Computed properties of Ta7Li6 (R-3m)

Ta7Li6 was derived from Ta7Cu6 (R-3m; itself a constructed crystal) by replacing Cu by Li.

We optimised the atoms and lattice with plane-wave r2SCAN in VASP, keeping the symmetry. For comparison we relaxed it with PBEsol (VASP), the machine-learned potential PET-OMAD-S and N12 (VASP).

Computing times, on virtual CPUs of a shared Intel Xeon server
Method | k-points | One run
r2SCAN (VASP) | 7×7×7 | 3.3 min on 8 CPUs
PBEsol (VASP) | 7×7×7 | 5.2 min on 1 CPU
N12 (VASP) | 7×7×7 | 3.4 min on 2 CPUs
PET-OMAD-S | n/a | under 1 s on 1 CPU
One run is the wall time to compute the 13-atom cell from scratch, at fixed geometry with those k-points, plus any analysis of its bands, orbitals and charges, which differs between methods.

N12 is a nonseparable gradient functional of the Minnesota family, fitted to molecules and solids. The density of states is a broadened average over interpolated bands, and can be 20% or more from the value at the Fermi level itself.

Formation energy (eV/atom): r2SCAN gives 0.466, PBEsol gives 0.455, PET-OMAD-S gives 0.419, N12 gives 0.463
Volume per atom (Å³): r2SCAN gives 16.07, PBEsol gives 15.58, PET-OMAD-S gives 15.44, N12 gives 15.66
Bulk modulus (GPa): PET-OMAD-S gives 97
Density of states within 0.4 eV of E_F (states/eV per atom): r2SCAN gives 0.75, PBEsol gives 0.79, N12 gives 0.80

It has no band gap in r2SCAN, and the states at the Fermi level are mainly Ta d.

At 0 K, PET-OMAD-S finds no imaginary vibration in a supercell of 52 atoms. In r2SCAN it is unstable against its elements.

Trigonal, R-3m (No. 166, hexagonal axes), with a = 4.846 Å, c = 30.820 Å
Li 18h (0.3401, 0.1701, 0.0762)
Ta 3a (0, 0, 0), 6c (0, 0, 0.1682), 6c (0, 0, 0.3502), 6c (0, 0, 0.4601)